Relaxed crystal structures

CTe7S16 (R-3m), relaxed in HSE06+D3:
{"group": "R-3m", "cell": {"a": 7.228, "c": 34.755}, "sites": [["C", "3a", 0, 0, 0], ["Te", "3b", 0, 0, 0.5], ["Te", "9d", 0.5, 0, 0.5], ["Te", "9e", 0.5, 0, 0], ["S", "6c", 0, 0, 0.121], ["S", "6c", 0, 0, 0.3783], ["S", "18h", 0.1506, 0.8494, 0.9592], ["S", "18h", 0.1663, 0.8337, 0.2123]]}

GeTe7S16 (R-3m), relaxed in HSE06+D3:
{"group": "R-3m", "cell": {"a": 7.405, "c": 34.655}, "sites": [["Ge", "3a", 0, 0, 0], ["Te", "3b", 0, 0, 0.5], ["Te", "9d", 0.5, 0, 0.5], ["Te", "9e", 0.5, 0, 0], ["S", "6c", 0, 0, 0.1224], ["S", "6c", 0, 0, 0.3774], ["S", "18h", 0.1519, 0.8481, 0.9587], ["S", "18h", 0.1666, 0.8334, 0.2112]]}

AsTe7S16 (R-3m), relaxed in HSE06+D3:
{"group": "R-3m", "cell": {"a": 7.423, "c": 34.434}, "sites": [["As", "3a", 0, 0, 0], ["Te", "3b", 0, 0, 0.5], ["Te", "9d", 0.5, 0, 0.5], ["Te", "9e", 0.5, 0, 0], ["S", "6c", 0, 0, 0.1221], ["S", "6c", 0, 0, 0.3777], ["S", "18h", 0.1572, 0.8428, 0.9578], ["S", "18h", 0.1665, 0.8335, 0.2113]]}

SnTe7S16 (R-3m), relaxed in HSE06+D3:
{"group": "R-3m", "cell": {"a": 7.455, "c": 34.809}, "sites": [["Sn", "3a", 0, 0, 0], ["Te", "3b", 0, 0, 0.5], ["Te", "9d", 0.5, 0, 0.5], ["Te", "9e", 0.5, 0, 0], ["S", "6c", 0, 0, 0.1228], ["S", "6c", 0, 0, 0.3771], ["S", "18h", 0.1613, 0.8387, 0.9572], ["S", "18h", 0.1666, 0.8334, 0.2106]]}

InTe7S16 (R-3m), relaxed in HSE06+D3:
{"group": "R-3m", "cell": {"a": 7.446, "c": 34.374}, "sites": [["In", "3a", 0, 0, 0], ["Te", "3b", 0, 0, 0.5], ["Te", "9d", 0.5, 0, 0.5], ["Te", "9e", 0.5, 0, 0], ["S", "6c", 0, 0, 0.122], ["S", "6c", 0, 0, 0.3777], ["S", "18h", 0.1666, 0.8334, 0.2112], ["S", "18h", 0.1666, 0.8334, 0.7099]]}

GeS2 (R-3m), no spin, relaxed in HSE06+D3:
{"group": "R-3m", "cell": {"a": 3.376, "c": 17.298}, "sites": [["Ge", "3a", 0, 0, 0], ["S", "6c", 0, 0, 0.2544]]}
